Relaxed point defects in ZnP2Cl (P21/c)

Each is one defect in a periodic cell, named by the atoms that it adds and removes. Nearby atoms may have rearranged, and its site needn't be the most stable one. Unless it was free, the lattice is the bulk crystal's, which may come from another functional.

Si in place of one P atom (Cl16P31SiZn16, charge -1), relaxed in r2SCAN+rVV10:
64
Lattice="7.7917 0 7.2726 1.8961 9.5263 -7.2476 -1.8961 9.5263 7.2476" pbc="T T T"
Cl 2.134 10.312 -4.565
Si 5.154 10.128 -2.919
P 3.881 8.49 -2.014
Cl 1.194 6.335 -0.788
Cl 1.26 11.151 -0.807
Cl 1.274 15.913 -0.828
P 5.44 7.742 -0.696
P 5.491 12.505 -0.684
Zn 2.664 4.84 -0.267
Zn 2.665 9.579 -0.29
Zn 2.699 14.364 -0.296
Zn 7.057 9.456 0.284
P 4.222 6.547 0.712
P 4.237 11.316 0.698
Cl 8.38 7.836 0.882
P 2.959 3.384 1.602
P 2.972 8.137 1.611
P 2.973 12.9 1.595
P 2.999 17.653 1.603
P 5.758 5.753 2.047
P 5.775 10.525 2.043
P 5.769 15.284 2.03
Cl 0.349 14.998 2.742
Cl 0.29 5.549 2.793
Cl 0.323 10.267 2.765
P 4.508 4.165 2.94
P 4.522 8.938 2.933
P 4.52 13.699 2.926
Zn 1.791 2.178 3.342
Zn 1.724 11.816 3.349
Zn 1.725 7.055 3.367
Zn 1.702 16.584 3.357
Zn 6.067 2.465 3.939
Zn 6.073 7.234 3.909
Zn 6.074 12.007 3.903
Zn 6.055 16.797 3.88
P 3.266 5.345 4.341
P 3.274 10.112 4.332
P 3.279 14.881 4.323
Cl 7.463 4.049 4.463
Cl 7.464 8.784 4.514
Cl 7.453 13.554 4.536
P 2.03 3.747 5.221
P 2.026 8.528 5.232
P 2.023 13.294 5.217
P 4.855 1.393 5.692
P 4.827 6.148 5.657
P 4.821 10.916 5.655
P 4.817 15.689 5.655
Cl -0.603 11.17 6.379
P 3.575 7.732 6.559
P 3.566 12.502 6.552
Zn 0.774 9.608 7.003
Zn 5.12 4.684 7.531
Zn 5.125 9.47 7.542
Zn 5.123 14.227 7.528
P 2.33 6.536 7.94
P 2.332 11.327 7.965
Cl 6.521 7.912 8.105
Cl 6.526 12.671 8.09
Cl 6.561 3.207 8.16
P 3.888 10.534 9.283
P 2.646 8.928 10.165
Cl 5.595 8.762 11.781

Si in place of one P atom (Cl16P31SiZn16, charge +1), loosely relaxed in r2SCAN+rVV10:
64
Lattice="7.7917 0 7.2726 1.8961 9.5263 -7.2476 -1.8961 9.5263 7.2476" pbc="T T T"
Cl 3.145 10.538 -4.01
Si 4.908 9.869 -2.926
P 3.77 8.257 -1.949
Cl 1.295 11.148 -0.891
Cl 1.182 15.927 -0.772
P 5.477 7.69 -0.7
P 5.402 12.511 -0.687
Cl 1.158 6.291 -0.645
Zn 2.767 4.892 -0.342
Zn 2.557 9.504 -0.249
Zn 2.629 14.413 -0.237
Zn 6.959 9.512 0.155
P 4.299 6.529 0.741
P 4.155 11.297 0.682
Cl 8.578 8.233 0.782
P 3.064 3.488 1.549
P 2.998 8.082 1.624
P 2.945 12.905 1.596
P 2.94 17.556 1.556
P 5.738 10.523 1.988
P 5.78 15.268 2.03
P 5.854 5.771 2.065
Cl 0.394 10.182 2.692
Cl 0.22 5.526 2.843
Cl 0.233 14.922 2.799
P 4.59 4.18 2.941
P 4.535 8.935 2.937
P 4.54 13.658 2.905
Zn 1.193 3.425 3.033
Zn 1.679 11.807 3.326
Zn 1.732 16.392 3.31
Zn 1.829 7.004 3.389
Zn 6.06 2.413 3.893
Zn 6.174 7.292 3.925
Zn 6.073 11.954 3.89
Zn 6.054 16.767 3.905
Cl 7.669 8.813 4.324
P 3.266 10.105 4.323
P 3.316 14.818 4.321
P 3.383 5.386 4.367
Cl 7.48 13.481 4.541
Cl 7.376 3.961 4.661
P 2.042 8.5 5.231
P 2.028 13.26 5.201
P 2.026 3.92 5.262
P 4.581 1.434 5.511
P 4.925 6.197 5.699
P 4.808 10.891 5.662
P 4.851 15.631 5.659
Cl -0.678 11.116 6.454
P 3.595 7.746 6.584
P 3.544 12.461 6.566
Zn 0.679 9.507 6.944
Zn 5.189 4.636 7.544
Zn 5.133 14.133 7.543
Zn 5.141 9.489 7.578
P 2.352 6.501 7.917
Cl 6.557 7.911 8.025
P 2.264 11.282 7.954
Cl 6.455 12.522 8.168
Cl 6.552 3.066 8.29
P 3.81 10.492 9.289
P 2.522 8.904 10.136
Cl 5.59 8.79 11.609

Si in place of one P atom (Cl16P31SiZn16, atomic moments summing to 0.5 μB), loosely relaxed in r2SCAN+rVV10:
64
Lattice="7.7917 0 7.2726 1.8961 9.5263 -7.2476 -1.8961 9.5263 7.2476" pbc="T T T"
Cl 2.611 10.467 -4.28
Si 4.968 10.134 -2.926
P 3.813 8.426 -1.996
Cl 1.27 11.16 -0.808
Cl 1.254 15.872 -0.841
Cl 1.16 6.283 -0.654
P 5.455 7.756 -0.711
P 5.513 12.468 -0.66
Zn 2.755 4.872 -0.316
Zn 2.599 9.536 -0.265
Zn 2.706 14.358 -0.29
Zn 7.062 9.481 0.244
P 4.271 6.55 0.709
P 4.223 11.289 0.701
Cl 8.52 7.997 0.834
P 3.022 3.45 1.575
P 2.98 8.093 1.621
P 2.986 12.894 1.595
P 2.945 17.607 1.57
P 5.821 5.773 2.043
P 5.764 10.49 2.034
P 5.773 15.302 2.043
Cl 0.352 10.229 2.725
Cl 0.291 14.958 2.793
P 4.58 4.162 2.921
Cl 0.298 5.406 2.866
P 4.542 13.689 2.923
Zn 1.099 3.148 3.034
P 4.524 8.912 2.955
Zn 1.705 11.809 3.326
Zn 1.715 16.498 3.349
Zn 1.852 6.941 3.395
Zn 6.089 2.42 3.933
Zn 6.14 7.247 3.921
Zn 6.059 11.961 3.904
Zn 5.983 16.842 3.89
P 3.257 10.097 4.325
P 3.294 14.858 4.319
P 3.364 5.314 4.373
Cl 7.597 8.783 4.396
Cl 7.477 13.472 4.547
Cl 7.42 4.024 4.569
P 2.027 8.49 5.225
P 2.03 13.276 5.194
P 2.09 3.768 5.252
P 4.785 1.376 5.631
P 4.897 6.163 5.691
P 4.801 10.889 5.662
P 4.822 15.685 5.657
Cl -0.662 11.123 6.402
P 3.581 7.726 6.568
P 3.553 12.479 6.553
Zn 0.715 9.549 6.965
Zn 5.137 14.192 7.519
Zn 5.156 4.653 7.564
Zn 5.114 9.462 7.567
P 2.334 6.522 7.936
Cl 6.562 7.914 8.032
P 2.289 11.311 7.954
Cl 6.49 12.606 8.121
Cl 6.589 3.133 8.25
P 3.838 10.51 9.278
P 2.511 8.979 10.159
Cl 5.595 8.777 11.647
